Computed properties of TaPd2 (I4/mmm)

The starting structure is a guess, made by putting other elements into another crystal's structure, and relaxing or resizing it with learned potentials.

The geometry is from r2SCAN (our DFT code, 500 eV cutoff) under symmetry constraints. Values from PBEsol (our DFT code) follow a separate relaxation.

Computing times, on virtual CPUs of a shared AMD EPYC server
Method | k-points | One run
r2SCAN (our DFT code) | 12×12×12 | 37 s on 1 CPU
r2SCAN (VASP) | 12×12×12 | not given
PBEsol (our DFT code) | 12×12×12 | 25 s on 1 CPU
SCAN (VASP) | 12×12×12 | not given
TM (VASP) | 12×12×12 | not given
HSE06 (our DFT code) | 10×10×10 | 72 s on 4 CPUs
HSEsol (our DFT code) | 10×10×10 | 51 s on 4 CPUs
RPA@r2SCAN (VASP) | n/a | not given
PBEsol+DMFT (w2dynamics) | 20×20×20 | not given
One run is the wall time to compute the 3-atom cell from scratch, at fixed geometry with those k-points, plus any analysis of its bands, orbitals and charges, which differs between methods. The RPA's time for a cell covers about twenty starts of its program, on the primitive cell and several k-meshes, which count as one run. DMFT's k-points and times are for primitive cells, which can have fewer atoms, and one run covers its bands and all the iterations of its loop.

The plasma energy is the unscreened one, from the bands' slopes on the Fermi surface, which was sampled on a fine grid of its own, and not on the k-mesh. It is not the plasmon's energy, which is shifted by transitions between bands. Among metals that have been measured, Drude fits to optical data mostly come within 10% of such values for simple and noble metals. They are up to about 40% lower for transition metals and their compounds, and lower still for strongly correlated ones. The mean over directions is a root mean square. Spin-orbit coupling can matter with Ta: in tests on metals with 5d elements, it lowered the plasma energy by 5% typically and 17% at most. The product ρλ of resistivity and mean free path follows from the Fermi surface alone, which was sampled on a fine grid of its own, and not on the k-mesh. It assumes one mean free path λ for all electrons, and gives neither ρ nor λ by itself. The smaller it is, the less resistivity a thin film's or wire's surfaces add. As a guide to real films it is rough: among metals that have been measured, fits to resistivity against thickness match it for some, and are larger for most, at times tenfold. The mean over directions is a harmonic one. Spin-orbit coupling can matter with Ta: in tests on W and Pt, it raised ρλ by 10 to 25%.

Tetragonal, I4/mmm (No. 139), with a = 3.353 Å, c = 8.423 Å
Pd 4e (0, 0, 0.337)
Ta 2a (0, 0, 0)

At 0 K, PBEsol finds an imaginary vibration in a supercell of 192 atoms, which may only come from too few k-points. The RPA's numerical error is about 5 meV per atom in a crystal with a clear gap and 15 in one without, or at times three times that, so it doesn't resolve smaller differences. In RPA@r2SCAN (VASP), at the r2SCAN geometry, this crystal's formation energy from the elements is −0.490 eV/atom.

Property | Method and value
Formation energy (eV/atom) | r2SCAN gives −0.454, PBEsol gives −0.465
Volume per atom (Å³) | r2SCAN gives 15.78, PBEsol gives 15.52
Drude plasma energy (mean over directions), in eV | r2SCAN gives 4.26, PBEsol gives 4.22
Resistivity times mean free path, ρλ (mean over directions), in 10⁻¹⁶ Ω m² | r2SCAN gives 14.9, PBEsol gives 13.9

It has no band gap in r2SCAN, and the states at the Fermi level are mainly Ta d and Pd d. It has none in HSE06 or HSEsol either. The force field EAM has no result, as its cell changes shape by over a third as it relaxes. Dynamical mean-field theory (PBEsol+DMFT in w2dynamics; U = 5.1 eV and J = 0.7 eV on Pd d) describes the paramagnet at 600 K. Such results depend on U and J. The paramagnet is a Fermi liquid. It has a mass enhancement of 1.0 and no large unscreened d moment.